Relaxed structures: I4/mcm Cr5B3(001) on Fm-3m Co2FeAl(100)

1 cell of Cr5B3(001) on 2 of Co2FeAl(100), with [010] along [001]; the film is strained by +4.4% and +4.4% in the plane and −2.1% along its normal. The learned potential PET-MAD placed the film on the substrate, for up to three pairs of terminations. DFT then relaxed up to 6 Å on each side of the interface, with the rest of the substrate held and the rest of the film rigid, and the same atoms of each slab alone.

The strained slab of I4/mcm Cr5B3(001) alone (18 B and 30 Cr atoms), relaxed in r2SCAN+rVV10:
48
Lattice="3.9907 3.9907 0 -3.9907 3.9907 0 0 0 26.88" pbc="T T F"
Cr 0.001 2.58 6.986
Cr -2.579 3.991 6.986
Cr 2.583 3.991 6.985
Cr 0.001 5.401 6.985
B 0.002 0.925 8.25
Cr -1.992 1.996 8.212
B -0.923 3.991 8.249
B 0.927 3.991 8.248
Cr -1.992 5.986 8.212
B 0.003 7.056 8.249
Cr 0.003 2.623 9.685
Cr -2.62 3.991 9.685
Cr 2.624 3.991 9.685
Cr 0.003 5.359 9.685
B -1.993 1.996 10.662
B -1.993 5.986 10.662
Cr 0.002 1.375 11.678
Cr -1.373 3.991 11.679
Cr 1.378 3.992 11.678
Cr 0.002 6.605 11.678
Cr -1.993 1.997 13.086
B 0.004 3.055 13.087
B -3.053 3.992 13.088
B 3.058 3.989 13.088
B 0.002 4.926 13.088
Cr -1.994 5.986 13.087
Cr 0.001 1.376 14.497
Cr -1.372 3.991 14.498
Cr 1.381 3.99 14.497
Cr 0.003 6.604 14.497
B -1.994 1.996 15.494
B -1.993 5.986 15.495
Cr 0.002 2.612 16.502
Cr -2.611 3.993 16.501
Cr 2.614 3.991 16.501
Cr 0.003 5.37 16.5
Cr -1.994 1.996 17.799
Cr 1.997 1.997 17.8
B 0.001 0.904 17.973
B -0.902 3.99 17.972
B 0.907 3.99 17.972
B 0.002 7.075 17.973
Cr 0.003 2.515 19.328
Cr -2.511 3.991 19.327
Cr 2.515 3.993 19.328
Cr 0.002 5.465 19.329
B -1.993 1.995 19.916
B 1.995 1.997 19.913
